Relaxed crystal structures

CuScS2 (P63/mmc), relaxed in r2SCAN:
{"group": "P6_3/mmc", "cell": {"a": 3.792, "c": 13.966}, "sites": [["Sc", "2a", 0, 0, 0], ["Cu", "2c", "1/3", "2/3", 0.25], ["S", "4f", "1/3", "2/3", 0.0983]]}

Ca2Cu2S3 (P63/mmc), relaxed in r2SCAN:
{"group": "P6_3/mmc", "cell": {"a": 3.914, "c": 19.874}, "sites": [["Ca", "4e", 0, 0, 0.1629], ["Cu", "4f", "1/3", "2/3", 0.0409], ["S", "4f", "1/3", "2/3", 0.5788], ["S", "2c", "1/3", "2/3", 0.25]]}

Ca5Cu4S7 (P63/mmc), relaxed in r2SCAN:
{"group": "P6_3/mmc", "cell": {"a": 3.934, "c": 46.063}, "sites": [["Ca", "2a", 0, 0, 0], ["S", "4f", "1/3", "2/3", 0.0362], ["Ca", "4f", "1/3", "2/3", 0.5723], ["S", "4e", 0, 0, 0.1085], ["Cu", "4f", "1/3", "2/3", 0.1247], ["Cu", "4e", 0, 0, 0.16], ["S", "4f", "1/3", "2/3", 0.1763], ["Ca", "4f", "1/3", "2/3", 0.7125], ["S", "2b", 0, 0, 0.25]]}

Ca4Cu3S5 (P63/mmc), relaxed in r2SCAN:
{"group": "P6_3/mmc", "cell": {"a": 3.958, "c": 35.157}, "sites": [["S", "2a", 0, 0, 0], ["Ca", "4f", "1/3", "2/3", 0.0472], ["S", "4f", "1/3", "2/3", 0.5945], ["Ca", "4e", 0, 0, 0.1416], ["S", "4f", "1/3", "2/3", 0.1882], ["Cu", "4f", "1/3", "2/3", 0.7145], ["Cu", "2c", "1/3", "2/3", 0.25]]}

Ca6Cu5PS7 (P63/mmc), relaxed in r2SCAN:
{"group": "P6_3/mmc", "cell": {"a": 3.996, "c": 53.183}, "sites": [["S", "2a", 0, 0, 0], ["Ca", "4f", "1/3", "2/3", 0.031], ["S", "4f", "1/3", "2/3", 0.5621], ["Ca", "4e", 0, 0, 0.0931], ["S", "4f", "1/3", "2/3", 0.1242], ["Ca", "4f", "1/3", "2/3", 0.6552], ["S", "4e", 0, 0, 0.1855], ["Cu", "4f", "1/3", "2/3", 0.2051], ["Cu", "4e", 0, 0, 0.2275], ["P", "2c", "1/3", "2/3", 0.25], ["Cu", "2d", "1/3", "2/3", 0.75]]}

Ca5Cu4S7 (P-3m1), relaxed in r2SCAN:
{"group": "P-3m1", "cell": {"a": 3.942, "c": 22.883}, "sites": [["Ca", "1a", 0, 0, 0], ["S", "2d", "1/3", "2/3", 0.0728], ["Ca", "2d", "1/3", "2/3", 0.8545], ["S", "2c", 0, 0, 0.2183], ["Cu", "2d", "1/3", "2/3", 0.251], ["Cu", "2c", 0, 0, 0.322], ["S", "2d", "1/3", "2/3", 0.3546], ["Ca", "2d", "1/3", "2/3", 0.5727], ["S", "1b", 0, 0, 0.5]]}
